Relaxed structures: Fm-3m KF(100) on I41/a SrZnF4(001)

2 cells of KF(100) on 1 of SrZnF4(001), with [010] along [100]; the film is strained by +2.8% and +2.8% in the plane and −0.8% along its normal. The learned potential PET-MAD placed the film on the substrate, for up to three pairs of terminations. DFT then relaxed up to 6 Å on each side of the interface, with the rest of the substrate held and the rest of the film rigid, and the same atoms of each slab alone.

The interface (42 F, 14 K, 7 Sr and 7 Zn atoms), relaxed in r2SCAN+rVV10:
70
Lattice="5.4266 0 0 0 5.4266 0 0 0 50.4" pbc="T T F"
F 4.369 1.279 6.703
F 1.059 4.148 6.705
Zn 5.425 0 7.602
Sr 2.713 2.712 7.657
F 1.378 0.928 8.601
F 4.059 4.487 8.61
F 4.037 1.826 9.57
F 1.401 3.589 9.575
Zn 0 2.714 10.546
Sr 2.713 5.425 10.531
F 0.899 1.335 11.532
F 4.529 4.092 11.534
F 3.623 1.348 12.433
F 1.803 4.079 12.433
Sr 0 0 13.436
Zn 2.713 2.713 13.436
F 1.348 1.803 14.438
F 4.079 3.623 14.438
F 4.079 0.91 15.321
F 1.348 4.517 15.321
Zn 2.713 0 16.323
Sr 0 2.713 16.323
F 1.803 1.366 17.326
F 3.623 4.061 17.326
F 4.517 1.366 18.208
F 0.91 4.061 18.208
Zn 0 0 19.211
Sr 2.713 2.713 19.211
F 1.366 0.91 20.213
F 4.061 4.517 20.213
F 4.099 1.799 21.067
F 1.413 3.598 21.152
Sr 2.728 0.016 22.103
Zn 5.413 2.705 22.119
F 4.65 4.213 23.028
F 1.049 1.481 23.152
F 3.806 1.429 23.833
F 1.966 4.292 24.233
Zn 2.859 2.742 24.9
Sr 0.036 0.118 25.047
F 4.442 3.444 25.693
F 1.755 1.577 25.887
F 5.352 0.179 27.549
K 2.711 0.245 27.944
K 0.078 2.874 27.931
F 2.744 3.034 28.154
K 5.42 0.204 30.537
F 2.704 0.239 30.568
F 0.015 2.915 30.579
K 2.73 2.944 30.633
F 0.001 0.218 33.202
K 2.714 0.218 33.202
K 0.001 2.931 33.202
F 2.714 2.931 33.202
K 0.001 0.218 35.818
F 2.714 0.218 35.818
F 0.001 2.931 35.818
K 2.714 2.931 35.818
F 0.001 0.218 38.435
K 2.714 0.218 38.435
K 0.001 2.931 38.435
F 2.714 2.931 38.435
K 0.01 0.226 41.056
F 2.711 0.22 41.068
K 2.724 2.939 41.056
F 5.425 2.933 41.068
K 2.713 0.218 43.675
F 5.425 0.215 43.656
K 0 2.931 43.675
F 2.712 2.929 43.656

The strained slab of Fm-3m KF(100) alone (14 F and 14 K atoms), relaxed in r2SCAN+rVV10:
28
Lattice="5.4266 0 0 0 5.4266 0 0 0 28.8" pbc="T T F"
K 2.712 0.219 6.544
K 5.426 2.932 6.544
F 5.425 0.219 6.562
F 2.712 2.932 6.562
F 2.711 0.219 9.157
K 5.426 0.219 9.166
K 2.712 2.932 9.166
F 5.425 2.933 9.157
F -0.001 0.219 11.783
K 2.713 0.219 11.783
K -0.001 2.932 11.783
F 2.713 2.932 11.783
K -0.001 0.219 14.4
F 2.713 0.219 14.4
F -0.001 2.932 14.4
K 2.713 2.932 14.4
F -0.001 0.219 17.016
K 2.713 0.219 17.016
K -0.001 2.932 17.016
F 2.713 2.932 17.016
K 0.009 0.227 19.637
F 2.71 0.22 19.649
K 2.723 2.94 19.637
F 5.423 2.934 19.649
F 5.424 0.216 22.237
F 2.711 2.93 22.237
K 2.712 0.219 22.256
K 5.426 2.932 22.256
